Relaxed point defects in CdBeS2 (I-42d)

Each is one defect in a periodic cell, named by the atoms that it adds and removes. Nearby atoms may have rearranged, and its site needn't be the most stable one. Unless it was free, the lattice is the bulk crystal's, which may come from another functional.

S in place of one Be atom (Be11Cd12S25, charge -1, atomic moments summing to 0.7 μB), loosely relaxed in r2SCAN:
48
Lattice="2.7351 -8.2052 -5.0925 2.7351 8.2052 -5.0925 8.2052 -2.7351 5.0925" pbc="T T T"
Cd 5.469 0.031 -10.117
Cd 5.264 -2.829 -7.719
Cd 5.462 2.723 -7.569
S 7.314 -1.358 -6.973
S 4.026 1.033 -6.45
S 4.008 -4.467 -6.307
S 5.71 -1.019 -5.62
Be 5.454 -5.409 -5.075
Cd 2.757 2.693 -5.101
Be 5.46 5.467 -5.079
Cd 8.222 -2.762 -5.032
Cd 2.725 -2.694 -4.98
Cd 8.167 2.678 -4.934
S 4.485 -6.789 -3.818
S 6.442 -4.037 -3.794
S 11.887 -4.038 -3.838
S 9.841 -1.293 -3.828
S 4.42 4.105 -3.829
S 6.435 1.444 -3.708
S 4.249 -1.42 -3.494
Be 5.71 -8.091 -2.708
Be 10.874 -2.653 -2.565
Cd 8.121 0.082 -2.553
Cd 8.204 -5.385 -2.541
Be 10.925 2.735 -2.495
Be 5.509 2.815 -2.531
Be 5.385 -2.756 -2.429
Cd 2.659 0.108 -2.393
S 6.873 -7.106 -1.274
S 6.882 -1.753 -1.272
S 9.539 -9.22 -1.242
S 4.102 -3.831 -1.17
S 9.589 -3.732 -1.245
S 1.325 -1.71 -1.201
S 9.57 1.719 -1.224
S 4.098 1.839 -1.24
S 6.868 3.807 -1.245
Cd 5.578 0.093 -0.176
Be 8.184 -8.169 0.009
Be 8.217 -2.736 0.028
Be 8.205 2.76 -0.007
S 3.914 -1.299 1.1
S 9.198 -6.843 1.321
S 7.208 -4.101 1.305
S 9.191 -1.336 1.307
S 7.176 1.41 1.286
Cd 5.469 -2.708 2.52
Be 8.151 0.006 2.572

S in place of one Be atom (Be11Cd12S25, charge -3, atomic moments summing to 0.6 μB), loosely relaxed in r2SCAN:
48
Lattice="2.7351 -8.2052 -5.0925 2.7351 8.2052 -5.0925 8.2052 -2.7351 5.0925" pbc="T T T"
Cd 5.511 2.653 -7.653
Cd 5.548 -2.716 -7.599
S 7.022 -0.859 -6.7
S 4.037 -4.628 -6.599
S 4.02 1.256 -6.364
S 4.373 -1.694 -5.38
Be 5.414 -5.372 -5.208
Cd 8.079 -2.483 -5.194
Be 10.784 0.015 -5.153
Cd 8.223 2.681 -5.094
Cd 13.577 -2.719 -4.993
S 4.496 -6.788 -3.964
S 6.374 -3.953 -3.928
S 9.835 -1.295 -3.931
S 4.506 4.151 -3.837
S 11.934 -4.113 -3.724
S 6.577 1.524 -3.74
S 4.717 -0.96 -3.037
Cd 8.161 -5.351 -2.837
Be 5.632 -8.17 -2.749
Cd 8.195 0.017 -2.631
Cd 8.149 5.473 -2.584
Be 10.883 2.735 -2.492
Be 5.584 2.839 -2.544
Be 5.48 -2.726 -2.415
Cd 2.616 0.096 -2.435
Be 11.504 -3.316 -1.707
S 6.913 -7.058 -1.445
S 9.507 -9.237 -1.296
S 9.498 -3.881 -1.309
S 4.095 -3.811 -1.283
S 4.106 1.908 -1.296
S 7.024 -1.85 -1.24
S 1.302 -1.709 -1.223
S 9.513 1.77 -1.224
S 6.817 3.879 -1.171
Cd 5.503 -0.013 -0.413
Cd 10.668 -5.857 -0.093
Be 8.274 -2.866 0.012
Be 2.754 -2.73 -0.038
Cd 10.902 0.076 0.022
Be 8.178 2.778 0.047
S 3.893 -1.317 1.066
S 7.116 1.311 1.148
S 9.203 -1.429 1.213
S 7.179 -4.12 1.309
S 9.084 -6.927 1.356
Be 8.107 -0.107 2.427

Cd in place of one S atom (Be12Cd13S23, charge +2), relaxed in r2SCAN:
48
Lattice="2.7351 -8.2052 -5.0925 2.7351 8.2052 -5.0925 8.2052 -2.7351 5.0925" pbc="T T T"
Cd 5.473 -2.703 -7.752
Cd 5.284 2.811 -7.509
Be 8.453 -0.434 -7.243
S 4.072 -4.396 -6.421
S 6.822 -1.113 -6.293
S 4.098 0.972 -6.341
Be 5.727 -5.042 -5.506
Be 10.96 0.014 -5.06
Be 5.434 5.464 -5.089
Cd 8.269 -2.793 -4.988
Be 5.466 -0.004 -5.045
Cd 8.169 2.744 -5.047
Cd 4.644 -6.803 -3.782
S 6.435 -4.166 -3.808
S 11.91 -4.106 -3.814
S 4.437 -1.366 -3.812
S 9.944 -1.345 -3.801
S 6.49 1.351 -3.806
S 4.454 4.089 -3.84
Cd 8.252 -5.496 -2.555
Be 5.422 -2.721 -2.551
Cd 2.696 0.004 -2.599
Be 5.5 2.743 -2.581
Be 10.918 -2.734 -2.537
Cd 8.211 0.001 -2.521
S 9.56 -9.178 -1.293
S 6.821 -7.186 -1.257
S 4.08 -3.761 -1.277
S 9.538 -3.746 -1.296
S 6.814 -1.736 -1.303
S 4.094 1.717 -1.305
S 9.584 1.728 -1.275
S 6.837 3.767 -1.29
S 1.359 -1.671 -1.247
Cd 10.785 5.436 -0.081
Cd 10.93 -5.414 -0.007
Be 8.175 -2.74 -0.026
Cd 5.516 -0.003 -0.025
Cd 10.916 -0.014 0
Be 8.202 2.727 -0.034
S 9.195 -1.373 1.248
S 7.19 1.367 1.243
S 9.216 -6.787 1.25
S 7.177 -4.104 1.257
S 3.723 -1.325 1.265
Cd 5.492 -2.739 2.528
Be 8.2 -0.011 2.491
Be 8.184 -5.444 2.552

Cd in place of one S atom (Be12Cd13S23, charge +4), loosely relaxed in r2SCAN:
48
Lattice="2.7351 -8.2052 -5.0925 2.7351 8.2052 -5.0925 8.2052 -2.7351 5.0925" pbc="T T T"
Cd 5.426 -2.698 -7.767
Cd 5.123 3.008 -7.359
Be 8.388 -0.517 -7.112
S 3.976 -4.382 -6.444
S 4.147 0.996 -6.38
S 6.757 -1.17 -6.231
Be 5.651 -4.973 -5.623
Be 5.353 5.472 -5.096
Cd 8.239 -2.832 -4.963
Cd 2.753 -2.698 -5.019
Be 5.443 0.004 -5.021
Be 10.959 -0.023 -5.045
Cd 8.085 2.785 -5
Cd 6.414 -6.844 -3.831
S 6.346 -4.248 -3.818
S 11.83 -4.141 -3.794
S 9.928 -1.36 -3.822
S 4.421 -1.344 -3.77
S 6.456 1.347 -3.778
S 4.415 4.091 -3.836
Cd 2.603 -0.025 -2.641
Cd 8.236 0.026 -2.575
Be 5.501 2.775 -2.599
Be 10.845 2.755 -2.558
Be 5.353 -2.734 -2.549
Be 10.943 -2.688 -2.541
Cd 8.456 -5.349 -2.368
S 6.901 -1.855 -1.435
S 9.523 -9.173 -1.288
S 6.741 -7.151 -1.251
S 1.312 -1.696 -1.278
S 4.015 1.693 -1.321
S 9.544 1.724 -1.255
S 6.801 3.771 -1.299
S 4.051 -3.705 -1.232
S 9.647 -3.652 -1.167
Cd 10.567 5.255 -0.271
Cd 5.683 -0.173 -0.226
Be 8.164 -2.739 0.012
Cd 10.882 -0.041 0
Be 8.14 2.71 -0.037
S 9.142 -6.755 1.213
S 7.055 1.351 1.223
S 7.119 -4.076 1.263
S 9.136 -1.34 1.251
S 3.626 -1.25 1.273
Cd 5.427 -2.711 2.518
Be 8.135 -0.004 2.48

Cd in place of one S atom (Be12Cd13S23, charge -2), loosely relaxed in r2SCAN:
48
Lattice="2.7351 -8.2052 -5.0925 2.7351 8.2052 -5.0925 8.2052 -2.7351 5.0925" pbc="T T T"
Cd 5.559 -2.643 -7.796
Cd 5.461 2.326 -7.733
Be 8.383 -0.096 -7.336
S 4.121 -4.319 -6.494
S 6.88 -1.076 -6.304
S 4.008 0.871 -6.205
Be 5.732 -5.332 -5.53
Cd 8.296 -2.766 -5.049
Be 5.447 -0.097 -4.993
Cd 2.754 2.681 -5.002
Cd 2.8 -2.686 -4.938
Cd 13.39 -2.373 -4.795
Cd 4.83 -6.883 -3.957
S 6.502 -4.117 -3.915
S 6.61 1.33 -3.895
S 4.532 4.098 -3.901
S 11.857 -4.174 -3.816
S 10.004 -1.401 -3.769
S 4.426 -1.308 -3.666
Be 5.67 2.788 -2.717
Cd 8.135 -5.529 -2.577
Be 5.432 -2.749 -2.611
Be 10.906 -2.841 -2.466
Cd 8.207 -0.08 -2.532
Be 10.951 2.655 -2.522
Cd 1.978 0.564 -1.575
S 4.325 1.821 -1.579
S 9.456 -9.076 -1.445
S 4.051 -3.819 -1.398
S 6.94 3.836 -1.381
S 6.814 -1.776 -1.261
S 9.554 1.629 -1.263
S 9.513 -3.842 -1.245
S 1.249 -1.833 -1.229
S 6.921 -7.19 -1.101
Cd 5.348 0.025 -0.15
Cd 5.455 -5.412 -0.107
Be 2.709 -2.766 -0.137
Be 8.184 2.727 -0.073
Be 8.195 -2.771 0.025
Be 8.302 -8.18 0.073
S 7.092 1.395 1.142
S 3.684 -1.338 1.221
S 7.198 -4.159 1.262
S 9.158 -1.349 1.288
S 9.296 -6.87 1.351
Cd 5.522 -2.664 2.397
Be 8.148 0.102 2.434

Cd in place of one S atom (Be12Cd13S23, charge -4), loosely relaxed in r2SCAN:
48
Lattice="2.7351 -8.2052 -5.0925 2.7351 8.2052 -5.0925 8.2052 -2.7351 5.0925" pbc="T T T"
Cd 5.53 -0.09 -9.679
Cd 5.611 -2.494 -7.935
Be 8.363 -0.269 -7.556
S 4.1 -4.147 -6.642
S 4.092 0.898 -6.342
S 6.938 -1.133 -6.24
Be 5.552 -5.194 -5.553
Be 5.476 -0.102 -5.055
Cd 2.759 2.592 -5.052
Cd 8.374 -2.805 -5.02
Be 11.028 -0.045 -5.035
Cd 2.809 -2.678 -4.933
Cd 4.888 -6.824 -3.955
S 4.491 4.084 -4.022
S 11.657 -4.163 -3.854
S 6.522 -4.044 -3.9
S 6.59 1.356 -3.922
S 4.445 -1.273 -3.7
S 9.947 -1.331 -3.705
Cd 2.882 -5.666 -2.785
Be 5.61 2.826 -2.787
Be 5.506 -2.658 -2.573
Be 10.99 2.637 -2.558
Cd 8.108 -5.494 -2.517
Be 10.861 -2.798 -2.482
Cd 8.103 -0.046 -2.441
S 4.206 1.961 -1.663
S 1.495 -1.905 -1.476
Cd 1.908 0.624 -1.546
S 4.192 -3.791 -1.359
S 6.914 3.754 -1.392
S 9.634 -9.181 -1.249
S 6.927 -7.321 -1.167
S 9.499 -3.788 -1.213
S 6.735 -1.67 -1.16
S 9.573 1.651 -1.238
Cd 5.515 -5.504 -0.157
Be 2.809 -2.81 -0.164
Be 8.088 2.655 -0.061
Be 8.13 -2.722 0.002
Cd 4.683 0.443 0.351
S 7.23 -4.202 1.238
S 6.994 1.329 1.161
S 9.247 -6.887 1.271
S 9.124 -1.33 1.279
S 3.819 -1.729 1.37
Be 8.105 0.106 2.462
Cd 5.717 -2.756 2.59

Cd in place of one S atom (Be12Cd13S23, charge +1, atomic moments summing to 0.5 μB), loosely relaxed in r2SCAN:
48
Lattice="2.7351 -8.2052 -5.0925 2.7351 8.2052 -5.0925 8.2052 -2.7351 5.0925" pbc="T T T"
Cd 5.469 -2.643 -7.774
Cd 5.536 2.748 -7.508
Be 8.446 -0.301 -7.175
S 4.074 -4.369 -6.429
S 4.114 0.978 -6.362
S 6.834 -1.092 -6.268
Be 5.698 -5.027 -5.474
Cd 2.719 -2.694 -5.055
Cd 8.152 2.741 -5.07
Be 5.402 5.492 -5.083
Cd 8.264 -2.795 -4.984
Be 5.443 0 -5.041
S 11.906 -4.092 -3.874
Cd 4.57 -6.989 -3.835
S 6.436 -4.139 -3.801
S 9.95 -1.361 -3.8
S 4.417 -1.34 -3.776
S 6.469 1.362 -3.801
S 4.431 4.102 -3.834
Be 10.935 -2.751 -2.551
Cd 8.21 0.005 -2.552
Be 10.935 2.685 -2.579
Be 5.472 2.753 -2.577
Cd 8.218 -5.503 -2.532
Be 5.429 -2.693 -2.527
Cd 2.642 0 -2.527
S 9.502 -9.192 -1.385
S 9.553 -3.755 -1.289
S 1.345 -1.787 -1.321
S 6.832 -1.711 -1.288
S 4.069 1.733 -1.282
S 9.564 1.71 -1.29
S 6.823 3.77 -1.312
S 4.123 -3.667 -1.186
S 6.888 -7.176 -1.145
Be 8.286 -8.226 0.042
Be 8.191 -2.747 -0.017
Cd 5.489 -0.004 -0.01
Cd 10.933 -0.021 -0.038
Be 8.19 2.732 -0.044
S 7.189 -4.126 1.25
S 9.207 -1.36 1.242
S 7.168 1.382 1.235
S 9.294 -6.883 1.301
S 3.645 -1.229 1.29
Cd 5.443 -2.748 2.457
Be 8.179 -0.009 2.485
Cd 8.105 -2.754 4.918

Cd in place of one S atom (Be12Cd13S23, charge +3, atomic moments summing to 0.5 μB), relaxed in r2SCAN:
48
Lattice="2.7351 -8.2052 -5.0925 2.7351 8.2052 -5.0925 8.2052 -2.7351 5.0925" pbc="T T T"
Cd 5.451 -2.7 -7.773
Cd 5.252 2.882 -7.462
Be 8.463 -0.52 -7.138
S 4.038 -4.385 -6.425
S 4.138 0.968 -6.385
S 6.803 -1.159 -6.257
Be 5.728 -4.966 -5.585
Be 5.41 5.464 -5.079
Cd 8.263 -2.828 -4.957
Be 5.461 -0.01 -5.035
Be 10.955 0.005 -5.046
Cd 8.145 2.754 -5.001
Cd 5.173 -6.836 -3.81
S 6.372 -4.232 -3.789
S 11.895 -4.103 -3.825
S 4.425 -1.366 -3.811
S 9.927 -1.34 -3.806
S 6.466 1.345 -3.79
S 4.435 4.083 -3.838
Be 10.921 -2.721 -2.554
Cd 2.675 0 -2.629
Be 5.493 2.754 -2.589
Cd 8.303 -5.479 -2.533
Be 5.391 -2.719 -2.546
Cd 8.204 0.009 -2.519
Be 10.9 2.764 -2.543
S 9.558 -9.162 -1.281
S 6.778 -7.165 -1.273
S 9.548 -3.717 -1.291
S 6.815 -1.756 -1.33
S 1.359 -1.673 -1.25
S 4.055 1.701 -1.274
S 9.58 1.73 -1.275
S 6.819 3.763 -1.292
S 4.075 -3.745 -1.25
Cd 10.742 5.392 -0.147
Cd 10.916 -5.398 -0.003
Be 8.166 -2.734 -0.029
Cd 5.561 -0.031 -0.049
Cd 10.915 -0.033 -0.024
Be 8.198 2.722 -0.042
S 9.195 -6.774 1.24
S 9.186 -1.366 1.234
S 7.182 1.364 1.232
S 7.165 -4.089 1.263
S 3.678 -1.271 1.273
Cd 5.486 -2.733 2.545
Be 8.197 -0.005 2.474

Cd in place of one S atom (Be12Cd13S23, charge -1, atomic moments summing to 0.5 μB), loosely relaxed in r2SCAN:
48
Lattice="2.7351 -8.2052 -5.0925 2.7351 8.2052 -5.0925 8.2052 -2.7351 5.0925" pbc="T T T"
Cd 5.508 -2.664 -7.737
Cd 5.679 2.446 -7.608
Be 8.25 -0.119 -7.276
S 4.093 -4.333 -6.433
S 4.073 0.928 -6.296
S 6.816 -1.11 -6.223
Be 5.697 -5.227 -5.421
Cd 2.773 2.697 -5.067
Cd 8.283 -2.805 -5.023
Be 5.397 -0.063 -4.97
Cd 2.771 -2.679 -4.909
Cd 4.65 -7.002 -4.131
S 6.558 1.358 -3.866
S 4.496 4.123 -3.862
S 6.472 -4.076 -3.827
S 11.888 -4.141 -3.834
S 9.964 -1.394 -3.787
S 4.361 -1.253 -3.624
Be 5.634 2.812 -2.67
Be 5.412 -2.679 -2.555
Be 10.947 2.566 -2.596
Cd 8.164 -5.476 -2.546
Be 10.926 -2.786 -2.501
Cd 8.19 -0.059 -2.543
Cd 2.192 0.452 -1.807
S 9.499 -9.158 -1.409
S 1.308 -1.929 -1.371
S 4.314 1.888 -1.432
S 6.945 3.852 -1.378
S 4.104 -3.742 -1.267
S 9.549 1.64 -1.281
S 6.884 -7.199 -1.169
S 9.554 -3.801 -1.244
S 6.822 -1.74 -1.238
Be 2.676 -2.751 -0.089
Cd 5.414 0.042 -0.101
Be 8.197 2.734 -0.066
Cd 10.781 5.412 -0.119
Be 8.276 -8.238 0.03
Cd 5.473 -5.438 -0.048
Be 8.211 -2.762 0.021
S 3.585 -1.2 1.231
S 7.118 1.414 1.198
S 9.321 -6.978 1.314
S 7.21 -4.151 1.267
S 9.18 -1.321 1.26
Cd 5.467 -2.631 2.356
Be 8.167 0.079 2.468

Cd in place of one S atom (Be12Cd13S23, charge -3, atomic moments summing to 0.5 μB), loosely relaxed in r2SCAN:
48
Lattice="2.7351 -8.2052 -5.0925 2.7351 8.2052 -5.0925 8.2052 -2.7351 5.0925" pbc="T T T"
Cd 5.371 0.286 -9.905
Cd 5.575 -2.636 -7.853
Be 8.38 -0.239 -7.477
S 4.086 -4.248 -6.533
S 6.866 -1.108 -6.312
S 4.069 0.906 -6.297
Be 5.664 -5.18 -5.491
Cd 8.342 -2.752 -5.078
Be 5.441 -0.089 -5.025
Be 11 -0.009 -5.035
Cd 2.75 2.623 -5.039
Cd 2.782 -2.667 -4.932
Cd 4.947 -6.881 -3.985
S 4.506 4.062 -3.956
S 11.874 -4.131 -3.866
S 6.535 -3.991 -3.888
S 6.597 1.332 -3.895
S 9.967 -1.37 -3.738
S 4.404 -1.264 -3.673
Cd 2.881 -5.783 -2.736
Be 5.648 2.804 -2.739
Be 5.461 -2.654 -2.554
Cd 8.084 -5.499 -2.536
Be 10.918 -2.814 -2.495
Be 10.978 2.589 -2.547
Cd 8.119 -0.097 -2.448
Cd 2.004 0.517 -1.613
S 4.238 1.942 -1.616
S 9.498 -9.118 -1.384
S 4.123 -3.816 -1.382
S 6.941 3.787 -1.366
S 9.515 -3.795 -1.258
S 1.333 -1.935 -1.31
S 9.552 1.616 -1.263
S 6.885 -7.273 -1.144
S 6.714 -1.678 -1.137
Cd 5.472 -5.466 -0.121
Be 2.751 -2.833 -0.149
Be 8.176 2.704 -0.06
Be 8.148 -2.733 -0.012
Cd 4.884 0.355 0.247
S 7.251 -4.219 1.227
S 7.066 1.408 1.181
S 9.285 -6.914 1.298
S 3.769 -1.65 1.332
S 9.137 -1.344 1.279
Be 8.126 0.101 2.446
Cd 5.668 -2.776 2.476

Cd in place of one S atom (Be12Cd13S23, charge -5, atomic moments summing to 0.5 μB), loosely relaxed in r2SCAN:
48
Lattice="2.7351 -8.2052 -5.0925 2.7351 8.2052 -5.0925 8.2052 -2.7351 5.0925" pbc="T T T"
Cd 5.658 -0.357 -9.602
Cd 5.649 -2.551 -8.022
Be 8.329 -0.247 -7.551
S 4.091 -4.131 -6.667
S 4.086 0.864 -6.341
S 6.986 -1.145 -6.207
Be 5.55 -5.184 -5.575
Be 5.522 -0.138 -5.072
Cd 8.442 -2.802 -5.016
Be 11.003 -0.039 -5.036
Cd 2.772 2.577 -5.042
Cd 2.83 -2.694 -4.911
S 4.596 3.981 -4.107
Cd 4.83 -6.758 -3.944
S 6.567 -4.017 -3.916
S 11.47 -4.045 -3.914
S 6.617 1.316 -3.921
S 4.484 -1.288 -3.711
S 9.911 -1.26 -3.657
Cd 2.818 -5.669 -2.765
Be 5.608 2.764 -2.824
Be 5.551 -2.659 -2.581
Cd 8.121 -5.479 -2.512
Be 10.801 -2.781 -2.481
Be 10.994 2.653 -2.531
Cd 8.113 0.007 -2.373
S 4.162 1.934 -1.71
S 1.625 -1.939 -1.598
Cd 1.812 0.631 -1.501
S 4.253 -3.809 -1.374
S 6.88 3.73 -1.446
S 9.625 -9.163 -1.236
S 6.918 -7.31 -1.181
S 9.494 -3.793 -1.169
S 6.754 -1.672 -1.151
S 9.6 1.7 -1.175
Be 2.85 -2.838 -0.197
Cd 5.529 -5.507 -0.124
Be 8.126 -2.719 0.021
Be 8.042 2.703 -0.042
Cd 4.601 0.543 0.403
S 6.982 1.328 1.145
S 9.216 -6.876 1.26
S 7.218 -4.179 1.283
S 3.805 -1.703 1.346
S 9.116 -1.316 1.278
Be 8.086 0.124 2.465
Cd 5.682 -2.722 2.616

Be in place of one S atom (Be13Cd12S23, charge +2), loosely relaxed in r2SCAN:
48
Lattice="2.7351 -8.2052 -5.0925 2.7351 8.2052 -5.0925 8.2052 -2.7351 5.0925" pbc="T T T"
Cd 5.396 -2.744 -7.809
Be 8.148 -0.228 -7.578
S 4.021 -4.419 -6.462
S 6.762 -1.109 -6.373
S 4.092 0.984 -6.4
Be 5.55 -5.219 -5.459
Cd 8.328 -2.686 -5.207
Be 5.396 -0.03 -5.112
Be 5.347 5.44 -5.065
Cd 2.969 -7.997 -4.869
Be 11.241 -0.181 -4.813
Cd 8.124 2.74 -4.774
S 6.403 -4.165 -3.896
S 11.942 -4.049 -3.916
S 4.427 4.04 -3.851
S 4.389 -1.383 -3.841
S 9.903 -1.352 -3.79
S 6.417 1.278 -3.776
Cd 2.901 -5.96 -2.955
Cd 8.379 -5.484 -2.648
Be 5.397 -2.707 -2.598
Cd 2.636 -0.039 -2.607
Be 5.414 2.687 -2.563
Be 5.36 -5.361 -2.529
Be 10.945 -2.787 -2.55
Cd 8.165 -0.029 -2.472
Be 10.935 2.718 -2.477
Cd 8.215 5.445 -2.505
S 6.444 -6.87 -1.637
S 4.117 -3.994 -1.459
S 9.541 -9.212 -1.279
S 9.54 -3.771 -1.297
S 6.766 -1.788 -1.302
S 4.019 1.671 -1.31
S 9.558 1.697 -1.283
S 6.796 3.705 -1.302
S 1.333 -1.68 -1.196
Cd 10.932 -0.052 -0.071
Cd 10.886 -5.486 0.008
Be 8.157 -2.771 -0.032
Cd 5.424 -0.036 -0.042
Be 8.22 2.733 -0.041
S 3.695 -1.4 1.243
S 9.178 -1.393 1.214
S 7.191 1.301 1.169
S 7.201 -4.126 1.301
S 9.292 -6.879 1.364
Be 8.166 -0.046 2.481

Be in place of one S atom (Be13Cd12S23, charge +4), loosely relaxed in r2SCAN:
48
Lattice="2.7351 -8.2052 -5.0925 2.7351 8.2052 -5.0925 8.2052 -2.7351 5.0925" pbc="T T T"
Cd 5.465 -2.678 -7.767
Be 8.299 -0.44 -7.449
Cd 5.178 2.95 -7.392
S 3.934 -4.302 -6.453
S 4.143 0.976 -6.396
S 6.811 -1.104 -6.3
Be 5.56 -4.859 -5.565
Cd 8.302 -2.77 -5.096
Be 5.479 0.024 -5.053
Cd 8.143 2.755 -5.13
Be 5.38 5.367 -5.076
Cd 2.802 -2.605 -4.957
Be 11.251 -0.261 -4.802
Be 6.48 -6.088 -3.894
S 6.403 -4.054 -3.884
S 11.842 -4.153 -3.799
S 9.91 -1.362 -3.779
S 6.516 1.358 -3.811
S 4.393 4 -3.799
S 4.46 -1.252 -3.712
Be 10.857 2.69 -2.552
Be 5.599 2.792 -2.631
Cd 8.134 5.375 -2.6
Be 5.397 -2.668 -2.505
Be 10.93 -2.732 -2.535
Cd 8.188 0.008 -2.494
Cd 2.671 -0.015 -2.426
Cd 8.61 -5.527 -2.304
S 6.366 -6.838 -2.03
S 9.491 -9.223 -1.315
S 4.057 -3.725 -1.287
S 1.32 -1.788 -1.263
S 6.871 -1.792 -1.305
S 6.825 3.687 -1.251
S 9.614 -3.67 -1.174
S 9.584 1.667 -1.238
S 3.894 1.675 -0.846
Cd 10.582 5.195 -0.313
Cd 10.87 -0.121 0.028
Be 8.193 2.648 -0.012
Be 8.166 -2.761 0.057
Cd 5.53 -0.251 0.072
S 9.176 -6.776 1.171
S 3.667 -1.473 1.239
S 7.145 1.271 1.213
S 7.132 -4.16 1.253
S 9.193 -1.428 1.355
Be 8.178 -0.032 2.505

Be in place of one S atom (Be13Cd12S23, charge -2), loosely relaxed in r2SCAN:
48
Lattice="2.7351 -8.2052 -5.0925 2.7351 8.2052 -5.0925 8.2052 -2.7351 5.0925" pbc="T T T"
Cd 5.446 -2.638 -7.69
Be 8.092 0.088 -7.24
S 4.132 -4.407 -6.404
S 4.137 0.98 -6.352
S 6.82 -1.128 -6.155
Be 5.507 -5.556 -5.174
Cd 2.807 2.755 -5.184
Cd 2.856 -7.979 -4.976
Cd 2.729 -2.821 -4.963
Be 5.399 -0.043 -5.009
Be 11.045 -0.002 -4.991
Cd 8.239 -2.823 -4.924
Be 4.977 -7.331 -4.16
S 11.903 -4.084 -3.87
S 4.45 4.189 -3.869
S 6.443 -4.126 -3.78
S 9.964 -1.387 -3.755
S 6.508 1.383 -3.842
S 4.37 -1.328 -3.707
Cd 3.52 -6.309 -2.651
Be 5.536 2.827 -2.651
Cd 8.196 -0.011 -2.562
Cd 8.125 -5.502 -2.494
Be 10.961 -2.787 -2.502
Be 5.415 -2.739 -2.51
Cd 2.629 0.123 -2.37
S 9.54 -9.163 -1.36
S 1.252 -1.736 -1.364
S 4.227 1.851 -1.4
S 6.878 3.882 -1.38
S 4.029 -3.745 -1.3
S 9.537 1.719 -1.301
S 9.574 -3.8 -1.229
S 6.818 -1.708 -1.249
S 6.887 -7.205 -1.075
Be 2.617 -2.682 -0.136
Cd 5.428 -5.395 -0.044
Be 8.217 -2.734 0.007
Cd 5.419 0.062 -0.049
Be 8.184 2.793 -0.047
S 9.227 -1.298 1.229
S 3.387 -0.973 1.157
S 7.136 1.425 1.231
S 7.168 -4.081 1.255
S 9.331 -6.973 1.414
Cd 5.42 -2.552 2.417
Be 8.217 -5.546 2.466
Be 8.205 0.074 2.514

Be in place of one S atom (Be13Cd12S23, charge -4), relaxed in r2SCAN:
48
Lattice="2.7351 -8.2052 -5.0925 2.7351 8.2052 -5.0925 8.2052 -2.7351 5.0925" pbc="T T T"
Cd 5.667 -0.075 -9.581
Cd 5.568 -2.739 -7.782
Be 8.19 -0.179 -7.777
S 4.026 -4.245 -6.508
S 4.178 0.965 -6.433
S 6.878 -1.11 -6.348
Be 5.46 -5.327 -5.308
Cd 8.322 -2.775 -5.114
Be 5.447 -0.08 -5.096
Cd 2.793 2.547 -5.083
Cd 2.782 -2.646 -4.892
Be 4.765 -6.963 -4.145
S 4.506 4.058 -3.999
S 6.544 -4.013 -3.864
S 6.591 1.34 -3.907
S 11.851 -4.183 -3.846
S 9.945 -1.378 -3.77
S 4.459 -1.258 -3.701
Cd 3.232 -5.601 -3.089
Be 5.615 2.802 -2.734
Be 10.99 2.597 -2.552
Be 10.963 -2.773 -2.511
Be 5.533 -2.642 -2.548
Cd 8.115 -0.087 -2.451
Cd 8.153 -5.417 -2.448
S 4.187 1.988 -1.597
Cd 1.925 0.635 -1.495
S 4.182 -3.806 -1.387
S 1.412 -1.907 -1.395
S 6.95 3.767 -1.376
S 9.605 -9.2 -1.253
S 6.868 -7.286 -1.24
S 9.585 -3.742 -1.211
S 9.571 1.605 -1.243
S 6.769 -1.689 -1.139
Be 2.79 -2.826 -0.178
Cd 5.508 -5.49 -0.121
Be 8.255 -8.23 0.007
Be 8.167 -2.714 0.003
Be 8.133 2.653 -0.047
Cd 4.39 0.712 0.585
S 7.251 -4.208 1.237
S 6.966 1.358 1.169
S 9.267 -6.932 1.286
S 3.794 -1.691 1.305
S 9.148 -1.326 1.309
Cd 5.691 -2.726 2.525
Be 8.058 0.099 2.474

Be in place of one S atom (Be13Cd12S23, charge +3, atomic moments summing to 0.4 μB), loosely relaxed in r2SCAN:
48
Lattice="2.7351 -8.2052 -5.0925 2.7351 8.2052 -5.0925 8.2052 -2.7351 5.0925" pbc="T T T"
Cd 5.414 -2.789 -7.77
Be 8.248 -0.323 -7.492
S 4.021 -4.456 -6.417
S 6.779 -1.128 -6.377
S 4.113 0.962 -6.418
Be 5.625 -5.182 -5.493
Cd 8.344 -2.71 -5.185
Cd 13.604 -2.716 -5.083
Be 5.435 -0.033 -5.112
Be 5.311 5.463 -5.01
Be 11.215 -0.172 -4.821
Cd 8.146 2.72 -4.75
S 6.426 -4.151 -3.894
S 4.402 -1.366 -3.851
S 4.429 4.022 -3.851
S 11.903 -4.124 -3.847
S 9.913 -1.351 -3.789
S 6.432 1.274 -3.784
Cd 2.744 -5.763 -2.842
Cd 8.401 -5.488 -2.645
Be 5.417 -2.669 -2.614
Cd 2.663 -0.024 -2.608
Be 5.437 2.677 -2.567
Be 5.412 -5.258 -2.472
Be 10.923 -2.783 -2.546
Cd 8.171 -0.028 -2.467
Be 10.923 2.727 -2.487
Cd 8.187 5.428 -2.534
S 6.415 -6.847 -1.669
S 4.145 -3.967 -1.456
S 9.514 -9.193 -1.295
S 9.531 -3.756 -1.296
S 6.774 -1.778 -1.303
S 4.048 1.668 -1.311
S 9.574 1.692 -1.281
S 6.809 3.692 -1.298
S 1.354 -1.689 -1.219
Cd 10.93 -0.068 -0.07
Cd 10.915 -5.446 -0.023
Be 8.156 -2.759 -0.032
Cd 5.443 -0.034 -0.049
Be 8.209 2.692 -0.045
S 3.712 -1.399 1.24
S 9.19 -1.399 1.219
S 7.199 1.283 1.182
S 9.244 -6.816 1.29
S 7.202 -4.106 1.307
Be 8.196 -0.049 2.472
